Relaxed crystal structures

Zr8NbPb3C6 (P63/mcm), relaxed in r2SCAN:
{"group": "P6_3/mcm", "cell": {"a": 5.847, "c": 20.074}, "sites": [["Nb", "2b", 0, 0, 0], ["Zr", "4d", "1/3", "2/3", 0], ["Zr", "12k", 0.6658, 0, 0.1251], ["C", "12k", 0.3301, 0, 0.0677], ["Pb", "2a", 0, 0, 0.25], ["Pb", "4c", "1/3", "2/3", 0.25]]}

Zr3PbC2 (P63/mmc), no spin, relaxed in r2SCAN:
{"group": "P6_3/mmc", "cell": {"a": 3.393, "c": 20.214}, "sites": [["Zr", "2a", 0, 0, 0], ["Zr", "4f", "1/3", "2/3", 0.1259], ["C", "4f", "2/3", "1/3", 0.0694], ["Pb", "2b", 0, 0, 0.25]]}

MgZr8Pb3C6 (P63/mcm), relaxed in r2SCAN:
{"group": "P6_3/mcm", "cell": {"a": 5.877, "c": 20.224}, "sites": [["Mg", "2b", 0, 0, 0], ["Zr", "4d", "1/3", "2/3", 0], ["Zr", "12k", 0.6731, 0, 0.1249], ["C", "12k", 0.3393, 0, 0.0707], ["Pb", "2a", 0, 0, 0.25], ["Pb", "4c", "1/3", "2/3", 0.25]]}

Zr6Pb3C2O (P63/mcm), relaxed in r2SCAN:
{"group": "P6_3/mcm", "cell": {"a": 5.855, "c": 14.851}, "sites": [["O", "2b", 0, 0, 0], ["C", "4d", "1/3", "2/3", 0], ["Zr", "12k", 0.3381, 0, 0.0836], ["Pb", "6g", 0.6657, 0, 0.25]]}

Zr8NbPb3C6 (P63/mcm), relaxed in r2SCAN:
{"group": "P6_3/mcm", "cell": {"a": 5.8, "c": 20.401}, "sites": [["Nb", "2b", 0, 0, 0], ["Zr", "4d", "1/3", "2/3", 0], ["Zr", "12k", 0.6663, 0, 0.1246], ["C", "12k", 0.3293, 0, 0.0665], ["Pb", "6g", 0.3326, 0, 0.25]]}

Zr3PbC2 (P63/mmc), no spin, relaxed in r2SCAN:
{"group": "P6_3/mmc", "cell": {"a": 3.365, "c": 20.555}, "sites": [["Zr", "2a", 0, 0, 0], ["Zr", "4f", "1/3", "2/3", 0.1254], ["C", "4f", "2/3", "1/3", 0.0682], ["Pb", "2d", "2/3", "1/3", 0.25]]}
